Relaxed structures from a DFT study of a Si dangling bond (backed by three Si) near the interface of Al2O3 on Si(001)

They can include metastable forms and reference structures, such as a clean host or a free molecule. Learned potentials proposed many of the starting structures, and made any amorphous part.

A reaction's end (Al54H4O93Si104), relaxed in r2SCAN:
255
Lattice="10.8885 0 0 0 10.8885 0 0.0498 0.3116 31.9149" pbc="T T T"
O 1.451 4.254 0.033
O 4.036 7.104 0.104
Si 8.369 2.584 0.546
Si 0.235 5.301 0.521
Si 5.105 5.93 0.526
Si 6.006 10.437 0.49
Si 7.739 8.773 0.636
Si 10.696 0.444 0.677
Si 2.564 3.199 0.686
Si 3.042 8.265 0.708
Si 6.866 1.346 1.84
Si 1.381 6.972 1.799
Si 6.806 6.983 1.833
Si 1.433 1.56 1.948
Si 9.565 4.173 1.871
Si 9.494 9.706 1.882
Si 4.105 4.351 1.977
Si 4.312 9.69 1.995
Si 5.517 2.853 3.147
Si 2.846 0.171 3.226
Si 8.208 5.603 3.156
Si 0.038 8.326 3.169
Si 8.209 0.149 3.346
Si 0.011 2.867 3.316
Si 2.709 5.673 3.304
Si 5.546 8.281 3.367
Si 6.859 4.232 4.539
Si 1.422 9.691 4.544
Si 4.159 1.553 4.594
Si 1.385 4.262 4.637
Si 9.56 6.971 4.557
Si 9.57 1.515 4.679
Si 4.109 6.973 4.667
Si 6.883 9.655 4.703
Si 5.497 5.578 5.944
Si 0.08 0.143 5.96
Si 5.494 0.175 5.984
Si 2.775 2.894 5.96
Si 8.199 2.908 5.973
Si 0.024 5.629 5.968
Si 8.251 8.299 6.01
Si 2.754 8.356 5.972
Si 1.421 1.52 7.329
Si 6.856 1.538 7.347
Si 4.138 4.244 7.32
Si 9.563 4.262 7.337
Si 6.853 6.939 7.333
Si 1.402 6.988 7.331
Si 4.118 9.701 7.339
Si 9.615 9.685 7.336
Si 2.766 0.161 8.705
Si 8.246 0.167 8.682
Si 0.04 2.882 8.684
Si 5.485 2.902 8.693
Si 2.783 5.617 8.668
Si 8.214 5.606 8.712
Si 0.063 8.343 8.708
Si 5.493 8.326 8.682
Si 4.136 1.526 10.035
Si 1.409 4.263 10.019
Si 9.575 6.998 10.049
Si 6.88 9.69 10.032
Si 9.576 1.526 10.085
Si 6.855 4.243 10.067
Si 4.142 6.959 10.059
Si 1.401 9.7 10.086
Si 5.549 0.202 11.368
Si 2.75 2.876 11.362
Si 8.185 2.876 11.444
Si 0.045 5.63 11.374
Si 5.539 5.629 11.435
Si 2.772 8.321 11.408
Si 8.222 8.341 11.433
Si 0.037 0.161 11.473
Si 4.172 4.181 12.682
Si 9.547 4.301 12.722
Si 4.197 9.708 12.659
Si 1.399 1.57 12.79
Si 1.393 6.962 12.769
Si 6.912 6.985 12.845
Si 6.857 1.5 12.86
Si 9.524 9.705 12.859
Si 2.89 0.182 14.012
Si 2.799 5.51 13.975
Si 10.829 2.936 14.089
Si 5.552 8.462 14.092
Si 5.455 2.874 14.175
Si 8.269 5.586 14.225
Si 10.87 8.27 14.175
Si 8.187 0.174 14.32
Si 4.217 6.913 15.171
Si 1.23 9.971 15.188
Si 1.441 4.198 15.354
Si 6.849 4.19 15.548
Si 4.087 1.51 15.579
Si 9.564 1.638 15.617
Si 9.579 6.95 15.7
Si 6.771 9.702 15.73
H 2.21 9.257 16.2
Si 2.127 2.3 16.578
Si 0.454 0.609 16.699
Si 0.5 5.793 16.744
Si 5.699 5.884 16.654
Si 2.852 7.908 16.686
Si 7.954 8.105 17.04
Si 5.586 0.451 17.099
Si 7.973 2.72 17.058
O 1.55 7.043 17.095
O 6.823 6.917 17.303
O 6.956 1.392 17.524
H 4.853 5.37 17.749
O 3.71 8.553 17.844
O 2.231 2.479 18.228
O 0.455 5.061 18.201
O 8.511 8.744 18.404
O 8.298 3.349 18.486
O 5.177 0.363 18.73
Al 1.561 0.798 19.136
Al 1.073 3.615 19.239
O 1.558 9.952 19.271
Al 7.016 0.879 19.422
Al 3.727 8.235 19.542
O 8.778 0.603 19.6
O 0.343 2.034 19.647
O 2.476 4.69 19.655
O 5.433 7.594 19.683
O 5.402 4.7 19.825
Al 1.14 6.026 19.796
O 7.924 5.596 19.88
Al 8.654 9.63 19.936
O 2.242 7.439 20.04
Al 6.266 6.133 20.095
O 10.686 7.2 20.114
Al 7.649 3.758 20.16
O 6.575 2.294 20.316
O 6.917 10.157 20.316
Al 4.387 0.22 20.408
O 2.832 1.043 20.445
Al 0.86 8.764 20.363
O 0.218 4.658 20.55
Al 9.846 1.587 20.613
Al 3.901 4.418 20.591
Al 9.127 6.605 20.729
O 4.281 9.412 20.725
O 10.183 9.63 20.798
Al 6.028 8.736 20.981
O 8.086 8.094 21.096
O 9.072 3.103 21.178
O 4.104 3.001 21.618
O 6.141 6.562 21.841
O 5.228 0.715 21.904
O 10.613 0.923 22.042
Al 2.734 1.902 21.996
O 3.437 5.478 22.035
Al 5.834 2.484 22.066
O 6.927 4.035 22.065
O 1.382 9.201 22.118
Al 10.456 4.392 22.151
O 9.095 5.662 22.257
O 1.483 3.14 22.351
Al 10.646 10.028 22.514
O 6.219 9.122 22.746
Al 4.676 6.447 22.789
O 7.358 1.653 22.915
Al 8.21 8.428 22.896
Al 6.665 10.92 22.906
Al 8.321 3.099 22.981
Al 2.183 4.636 22.983
O 0.731 5.601 23.041
Al 7.229 5.555 23.117
O 10.002 8.296 23.178
O 2.155 0.914 23.322
O 3.99 7.948 23.268
O 8.351 10.203 23.252
Al 2.433 8.748 23.41
Al 0.402 1.781 23.532
O 10.061 3.147 23.471
Al 10.905 6.976 23.94
O 5.287 2.72 23.964
O 5.494 5.561 24.038
O 7.669 7.136 23.974
O 10.745 10.816 24.245
O 7.946 4.325 24.325
Al 4.982 9.172 24.278
O 2.986 4.105 24.436
O 5.738 10.818 24.501
O 1.468 7.825 24.578
Al 4.749 4.185 24.72
O 3.207 9.765 24.697
Al 9.129 10.478 24.838
Al 2.153 0.436 25.076
Al 5.075 1.413 25.086
O 1.034 2.037 25.313
O 10.258 6.142 25.353
Al 8.871 5.053 25.595
O 3.447 1.562 25.701
Al 7.4 7.672 25.655
O 5.71 8.285 25.65
O 8.555 9.042 25.708
Al 2.311 3.143 25.86
O 8.562 0.608 26.186
Al 1.991 8.423 26.204
O 1.441 10.207 26.428
O 4.49 4.329 26.496
O 7.727 6.091 26.453
O 5.873 2.008 26.564
O 1.849 4.902 26.559
O 9.873 4.219 26.816
O 3.466 7.43 26.76
Al 0.281 5.734 26.914
Al 3.393 5.694 27.065
Al 7.356 1.366 27.174
O 0.792 7.51 27.188
Al 5.184 8.105 27.419
Al 8.23 9.746 27.37
O 2.73 2.881 27.736
Al 4.726 2.855 27.682
O 7.248 8.284 27.685
Al 0.411 10.859 27.729
Al 9.671 2.972 27.994
O 9.941 9.719 27.963
O 7.96 2.644 28.176
Al 7.614 6.584 28.177
O 7.052 10.883 28.215
O 10.617 1.515 28.332
O 5.651 6.535 28.262
O 4.68 9.419 28.384
O 9.431 6.888 28.543
Al 10.642 8.126 28.492
O 0.512 5.223 28.685
O 4.428 1.346 28.777
O 3.316 5.271 28.849
Al 1.903 4.189 28.867
O 1.794 10.933 28.926
Al 2.699 1.534 28.95
O 5.599 3.767 28.962
Al 5.454 10.748 29.118
O 7.957 5.218 29.297
Al 5.001 5.392 29.417
Al 7.283 3.63 29.53
Al 9.809 5.405 29.619
O 9.901 3.508 29.683
O 1.644 2.688 29.896
O 0.569 8.569 29.896
Al 10.849 2.07 30.175
Al 1.4 9.938 30.371
O 5.71 10.92 30.837
O 0.39 0.426 31.028
O 5.526 5.559 31.033
O 7.533 3.158 31.156
O 10.286 6.015 31.168
H 8.21 8.71 31.166
H 3.435 2.89 31.523
O 2.627 9.63 31.496
O 9.787 1.989 31.884

A reaction's end (Al54H4O93Si104), relaxed in r2SCAN:
255
Lattice="10.8885 0 0 0 10.8885 0 0.0498 0.3116 31.9149" pbc="T T T"
O 1.465 4.249 0.027
O 4.05 7.095 0.101
Si 8.376 2.579 0.547
Si 0.248 5.295 0.52
Si 5.12 5.92 0.526
Si 6.019 10.429 0.487
Si 7.753 8.762 0.626
Si 10.708 0.438 0.674
Si 2.578 3.19 0.676
Si 3.055 8.256 0.703
Si 6.883 1.332 1.839
Si 1.4 6.959 1.798
Si 6.826 6.971 1.826
Si 1.452 1.549 1.941
Si 9.583 4.161 1.869
Si 9.511 9.691 1.873
Si 4.122 4.336 1.97
Si 4.329 9.675 1.991
Si 5.535 2.838 3.143
Si 2.864 0.157 3.221
Si 8.227 5.59 3.152
Si 0.056 8.313 3.164
Si 8.23 0.132 3.341
Si 0.032 2.853 3.311
Si 2.729 5.657 3.3
Si 5.566 8.266 3.361
Si 6.883 4.213 4.533
Si 1.445 9.671 4.538
Si 4.181 1.534 4.59
Si 1.409 4.243 4.633
Si 9.584 6.953 4.553
Si 9.597 1.494 4.671
Si 4.134 6.952 4.661
Si 6.907 9.636 4.698
Si 5.522 5.557 5.939
Si 0.105 0.122 5.954
Si 5.519 0.154 5.979
Si 2.8 2.873 5.957
Si 8.226 2.886 5.963
Si 0.051 5.609 5.962
Si 2.779 8.334 5.967
Si 8.276 8.279 6.006
Si 1.451 1.493 7.324
Si 6.889 1.513 7.338
Si 4.168 4.221 7.315
Si 9.593 4.237 7.328
Si 6.881 6.914 7.328
Si 1.434 6.96 7.327
Si 4.146 9.676 7.333
Si 9.646 9.661 7.33
Si 2.797 0.134 8.702
Si 8.277 0.139 8.676
Si 0.071 2.856 8.674
Si 5.522 2.877 8.681
Si 2.816 5.589 8.669
Si 8.245 5.579 8.704
Si 0.097 8.318 8.7
Si 5.519 8.297 8.676
Si 4.181 1.497 10.022
Si 1.446 4.223 10.016
Si 9.614 6.966 10.037
Si 6.912 9.656 10.022
Si 9.614 1.497 10.075
Si 6.887 4.218 10.06
Si 4.173 6.933 10.062
Si 1.438 9.665 10.085
Si 5.579 0.161 11.359
Si 2.8 2.837 11.354
Si 8.222 2.848 11.429
Si 0.093 5.606 11.362
Si 5.574 5.599 11.436
Si 2.806 8.288 11.42
Si 8.253 8.301 11.416
Si 0.073 0.131 11.463
Si 4.196 4.163 12.684
Si 9.584 4.279 12.697
Si 4.235 9.679 12.671
Si 1.479 1.499 12.776
Si 6.888 1.472 12.836
Si 1.425 6.926 12.783
Si 6.947 6.955 12.845
Si 9.568 9.652 12.83
Si 0.056 2.943 14.007
Si 2.859 5.504 14.007
Si 5.572 8.408 14.1
Si 2.898 10.979 14.06
Si 5.465 2.819 14.153
Si 8.339 5.578 14.216
Si 0.035 8.274 14.172
Si 8.185 10.982 14.272
Si 9.864 1.367 15.346
Si 4.188 6.959 15.257
Si 1.488 4.177 15.371
Si 1.48 9.68 15.366
Si 6.828 4.216 15.461
Si 4.107 1.468 15.573
Si 9.634 6.948 15.696
Si 6.792 9.665 15.741
H 9.078 2.306 16.471
Si 2.155 2.262 16.584
Si 5.71 5.892 16.645
Si 2.703 8.13 16.593
Si 0.586 0.468 16.682
Si 0.55 5.799 16.754
Si 7.991 8.082 17.049
Si 5.58 0.416 17.102
O 1.612 7.004 17.141
Si 7.725 2.859 17.153
O 6.877 6.874 17.304
O 6.941 1.413 17.507
H 4.942 5.295 17.754
O 3.607 8.726 17.783
O 2.219 2.464 18.234
O 0.431 5.051 18.203
O 8.505 8.742 18.423
O 8.138 3.457 18.538
O 5.193 0.368 18.744
Al 1.539 0.824 19.159
Al 1.07 3.629 19.238
O 1.512 9.987 19.301
Al 6.979 0.876 19.469
Al 3.69 8.29 19.453
O 8.741 0.625 19.61
O 0.308 2.059 19.639
O 2.486 4.702 19.628
O 5.404 7.637 19.593
Al 1.141 6.046 19.775
O 5.427 4.7 19.86
O 7.892 5.645 19.906
Al 6.235 6.19 20.039
O 2.232 7.468 20.015
Al 8.628 9.639 19.954
O 10.675 7.207 20.123
Al 7.533 3.818 20.234
Al 4.365 0.216 20.423
O 6.528 2.295 20.35
Al 0.84 8.774 20.372
O 6.891 10.16 20.357
O 2.822 1.06 20.454
Al 9.812 1.622 20.617
Al 3.894 4.432 20.59
O 0.242 4.67 20.567
Al 9.107 6.639 20.737
O 4.25 9.406 20.712
O 10.158 9.641 20.809
Al 5.984 8.713 20.996
O 8.072 8.117 21.111
O 9.026 3.138 21.179
O 4.083 3.023 21.63
O 6.077 6.649 21.791
O 5.183 0.721 21.93
O 10.588 0.948 22.038
Al 2.729 1.906 22.012
O 3.402 5.495 22.023
Al 5.795 2.489 22.097
O 6.887 4.064 22.079
Al 10.424 4.421 22.148
O 1.358 9.214 22.126
O 9.068 5.687 22.262
O 1.472 3.135 22.373
Al 10.628 10.05 22.516
Al 4.635 6.475 22.767
O 6.188 9.14 22.76
O 7.326 1.672 22.923
Al 8.191 8.454 22.905
Al 6.639 10.929 22.914
Al 8.298 3.115 22.989
Al 2.156 4.647 22.98
O 0.704 5.612 23.053
Al 7.208 5.584 23.12
O 9.98 8.315 23.191
O 2.142 0.909 23.326
O 3.961 7.966 23.28
O 8.327 10.226 23.261
Al 2.408 8.771 23.419
Al 0.39 1.807 23.524
O 10.039 3.168 23.467
Al 10.886 6.993 23.949
O 5.264 2.738 23.974
O 5.474 5.58 24
O 7.638 7.157 23.973
O 10.727 10.838 24.243
O 7.923 4.347 24.327
Al 4.962 9.185 24.289
O 2.971 4.131 24.434
O 5.717 10.834 24.515
O 1.448 7.841 24.584
Al 4.732 4.214 24.715
O 3.185 9.773 24.72
Al 9.114 10.496 24.842
Al 2.13 0.452 25.082
Al 5.056 1.428 25.096
O 1.02 2.061 25.306
O 10.238 6.158 25.361
Al 8.855 5.064 25.601
O 3.428 1.579 25.704
Al 7.384 7.688 25.662
O 5.694 8.297 25.659
O 8.538 9.059 25.71
Al 2.297 3.163 25.857
O 8.553 0.627 26.192
Al 1.98 8.443 26.204
O 1.415 10.224 26.43
O 4.481 4.354 26.493
O 7.71 6.104 26.456
O 5.862 2.027 26.566
O 1.835 4.917 26.558
O 9.858 4.228 26.82
O 3.453 7.445 26.767
Al 0.267 5.748 26.917
Al 3.376 5.71 27.068
Al 7.343 1.381 27.178
O 0.781 7.524 27.189
Al 5.169 8.117 27.427
Al 8.218 9.759 27.375
O 2.724 2.899 27.737
Al 4.715 2.873 27.682
O 7.24 8.295 27.69
Al 0.396 10.867 27.74
Al 9.661 2.982 28
O 9.926 9.729 27.972
O 7.95 2.653 28.186
Al 7.604 6.595 28.182
O 7.039 10.895 28.214
O 10.607 1.524 28.339
O 5.643 6.549 28.27
O 4.668 9.431 28.392
O 9.423 6.896 28.548
Al 10.632 8.137 28.495
O 0.504 5.233 28.686
O 4.421 1.359 28.778
Al 2.692 1.545 28.946
Al 1.895 4.199 28.874
O 3.306 5.285 28.852
O 1.792 10.941 28.924
O 5.591 3.78 28.961
Al 5.445 10.76 29.121
O 7.951 5.227 29.302
Al 4.991 5.403 29.418
Al 7.272 3.641 29.539
Al 9.804 5.413 29.624
O 9.899 3.517 29.689
O 1.638 2.695 29.896
O 0.568 8.578 29.894
Al 10.845 2.075 30.179
Al 1.41 9.94 30.369
O 5.714 10.926 30.838
O 0.401 0.427 31.026
O 5.535 5.551 31.031
O 7.535 3.161 31.161
O 10.294 6.016 31.172
H 8.222 8.7 31.155
H 3.443 2.886 31.508
O 2.637 9.62 31.491
O 9.793 1.983 31.881

A reaction's end (Al54H4O93Si104), relaxed in r2SCAN:
255
Lattice="10.8885 0 0 0 10.8885 0 0.0498 0.3116 31.9149" pbc="T T T"
O 1.445 4.242 0.043
O 4.035 7.097 0.107
Si 8.368 2.581 0.545
Si 0.233 5.294 0.526
Si 5.106 5.923 0.526
Si 6.007 10.428 0.49
Si 7.739 8.761 0.632
Si 10.697 0.443 0.673
Si 2.561 3.187 0.687
Si 3.041 8.259 0.709
Si 6.869 1.335 1.837
Si 1.384 6.962 1.801
Si 6.807 6.972 1.834
Si 9.565 4.163 1.875
Si 9.497 9.695 1.873
Si 1.433 1.549 1.953
Si 4.107 4.338 1.973
Si 4.314 9.678 1.996
Si 5.519 2.839 3.145
Si 2.846 0.156 3.228
Si 8.208 5.59 3.159
Si 0.038 8.315 3.167
Si 8.211 0.133 3.341
Si 0.011 2.855 3.319
Si 2.712 5.659 3.302
Si 5.546 8.267 3.368
Si 6.861 4.214 4.539
Si 1.423 9.672 4.545
Si 4.162 1.538 4.593
Si 1.39 4.248 4.637
Si 9.564 6.957 4.557
Si 9.572 1.495 4.676
Si 4.112 6.955 4.667
Si 6.887 9.64 4.702
Si 5.498 5.557 5.944
Si 0.079 0.123 5.958
Si 5.496 0.157 5.983
Si 2.78 2.877 5.961
Si 8.201 2.886 5.971
Si 0.029 5.614 5.967
Si 2.755 8.334 5.974
Si 8.253 8.281 6.009
Si 1.422 1.5 7.324
Si 6.86 1.516 7.348
Si 4.143 4.225 7.324
Si 9.571 4.238 7.33
Si 6.856 6.916 7.33
Si 1.409 6.964 7.337
Si 4.12 9.681 7.336
Si 9.62 9.662 7.337
Si 2.76 0.138 8.7
Si 8.251 0.143 8.681
Si 0.051 2.865 8.682
Si 5.49 2.877 8.695
Si 2.789 5.591 8.68
Si 8.22 5.576 8.703
Si 0.068 8.321 8.711
Si 5.492 8.3 8.676
Si 4.125 1.506 10.028
Si 1.42 4.229 10.035
Si 9.587 6.955 10.04
Si 6.883 9.658 10.022
Si 9.591 1.502 10.077
Si 6.865 4.218 10.066
Si 4.146 6.94 10.065
Si 1.405 9.677 10.093
Si 5.522 0.155 11.342
Si 2.757 2.841 11.39
Si 8.21 2.852 11.436
Si 0.063 5.605 11.385
Si 5.549 5.602 11.432
Si 2.772 8.297 11.419
Si 8.218 8.287 11.408
Si 0.048 0.151 11.479
Si 4.181 4.172 12.691
Si 9.561 4.275 12.732
Si 4.191 9.686 12.678
Si 1.432 1.512 12.833
Si 6.817 1.492 12.802
Si 1.397 6.946 12.791
Si 6.92 6.947 12.847
Si 9.554 9.627 12.812
Si 2.849 5.532 13.996
Si 10.909 2.96 14.086
Si 5.521 8.385 14.087
Si 7.965 10.803 14.128
Si 2.884 11.001 14.085
Si 5.471 2.859 14.172
Si 8.298 5.574 14.23
Si 10.904 8.29 14.2
H 8.838 0.873 15.077
Si 4.168 6.947 15.283
Si 1.501 4.221 15.375
Si 1.452 9.722 15.39
Si 6.874 4.176 15.526
Si 4.123 1.496 15.572
Si 9.614 6.94 15.698
Si 6.71 9.617 15.761
Si 9.883 1.839 15.874
Si 2.198 2.325 16.605
Si 2.688 8.155 16.609
Si 5.708 5.859 16.66
Si 0.647 0.523 16.766
Si 0.547 5.82 16.768
Si 5.615 0.462 17.093
Si 7.99 2.756 17.095
Si 7.978 8.062 17.053
O 1.583 7.045 17.156
O 6.86 6.863 17.322
O 7.026 1.372 17.483
H 4.911 5.288 17.762
O 3.622 8.721 17.787
O 2.267 2.544 18.24
O 0.448 5.06 18.209
O 8.512 8.749 18.403
O 8.246 3.396 18.519
O 5.218 0.407 18.723
Al 1.563 0.803 19.147
Al 1.1 3.64 19.249
O 1.563 9.963 19.332
Al 7.031 0.893 19.431
Al 3.691 8.308 19.466
O 8.79 0.622 19.603
O 0.355 2.062 19.648
O 2.5 4.729 19.649
O 5.407 7.632 19.621
O 5.434 4.708 19.845
Al 1.16 6.052 19.789
O 7.916 5.634 19.884
Al 8.655 9.64 19.942
O 2.252 7.467 20.042
Al 6.255 6.183 20.051
O 10.69 7.21 20.121
Al 7.598 3.802 20.19
O 6.57 2.3 20.328
O 6.918 10.171 20.317
Al 4.401 0.248 20.401
O 2.85 1.075 20.436
Al 0.861 8.766 20.39
Al 9.851 1.624 20.612
Al 3.914 4.443 20.592
O 0.254 4.676 20.568
Al 9.123 6.633 20.727
O 4.278 9.44 20.694
O 10.178 9.638 20.811
Al 6.002 8.746 20.968
O 8.088 8.116 21.093
O 9.063 3.136 21.177
O 4.109 3.025 21.622
O 6.118 6.616 21.805
O 5.219 0.733 21.914
O 10.611 0.947 22.041
Al 2.751 1.911 22
O 3.429 5.495 22.035
Al 5.829 2.499 22.077
O 6.919 4.059 22.066
Al 10.443 4.424 22.149
O 1.373 9.211 22.139
O 9.086 5.688 22.255
O 1.495 3.14 22.37
Al 10.644 10.05 22.519
O 6.211 9.145 22.737
Al 4.666 6.476 22.771
O 7.353 1.674 22.919
Al 8.205 8.452 22.891
Al 6.662 10.937 22.907
Al 8.321 3.118 22.981
Al 2.177 4.652 22.982
O 0.724 5.615 23.052
Al 7.225 5.582 23.108
O 9.994 8.314 23.189
O 2.163 0.914 23.318
O 3.987 7.972 23.268
O 8.345 10.224 23.258
Al 2.429 8.764 23.422
Al 0.413 1.812 23.518
O 10.061 3.173 23.467
Al 10.902 6.995 23.947
O 5.284 2.742 23.967
O 5.493 5.584 24.013
O 7.657 7.159 23.966
O 10.746 10.834 24.246
O 7.944 4.349 24.32
Al 4.981 9.189 24.278
O 2.985 4.136 24.441
O 5.734 10.835 24.502
O 1.468 7.836 24.587
Al 4.75 4.214 24.713
O 3.203 9.772 24.717
Al 9.132 10.491 24.84
Al 2.147 0.449 25.073
Al 5.073 1.431 25.085
O 1.036 2.058 25.303
O 10.255 6.16 25.36
Al 8.87 5.068 25.594
O 3.445 1.576 25.694
Al 7.4 7.688 25.651
O 5.711 8.302 25.651
O 8.556 9.055 25.711
Al 2.316 3.156 25.853
O 8.563 0.619 26.192
Al 1.996 8.443 26.206
O 1.435 10.225 26.43
O 4.498 4.35 26.492
O 7.725 6.108 26.451
O 5.874 2.021 26.562
O 1.849 4.909 26.578
O 9.87 4.232 26.817
O 3.469 7.445 26.762
Al 0.279 5.752 26.918
Al 3.398 5.71 27.064
Al 7.354 1.378 27.175
O 0.797 7.527 27.192
Al 5.186 8.119 27.42
Al 8.23 9.759 27.372
O 2.742 2.89 27.728
Al 4.729 2.87 27.679
O 7.247 8.298 27.69
Al 0.409 10.871 27.733
Al 9.669 2.984 27.994
O 9.94 9.732 27.97
O 7.959 2.654 28.178
Al 7.614 6.597 28.176
O 7.052 10.896 28.218
O 10.618 1.528 28.332
O 5.653 6.548 28.264
O 4.678 9.43 28.387
O 9.431 6.901 28.546
Al 10.643 8.14 28.495
O 0.508 5.238 28.688
O 4.433 1.358 28.78
Al 1.904 4.203 28.84
O 3.318 5.284 28.846
Al 2.704 1.546 28.946
O 1.798 10.945 28.927
O 5.601 3.779 28.96
Al 5.454 10.759 29.119
O 7.957 5.23 29.298
Al 5.001 5.403 29.415
Al 7.283 3.641 29.532
Al 9.809 5.416 29.621
O 9.9 3.518 29.686
O 1.646 2.705 29.883
O 0.569 8.581 29.901
Al 10.855 2.083 30.171
Al 1.408 9.947 30.37
O 5.708 10.919 30.84
O 0.4 0.437 31.026
O 5.529 5.558 31.032
O 7.531 3.164 31.158
O 10.285 6.016 31.176
H 8.206 8.694 31.163
H 3.424 2.874 31.522
O 2.628 9.628 31.5
O 9.786 1.989 31.883
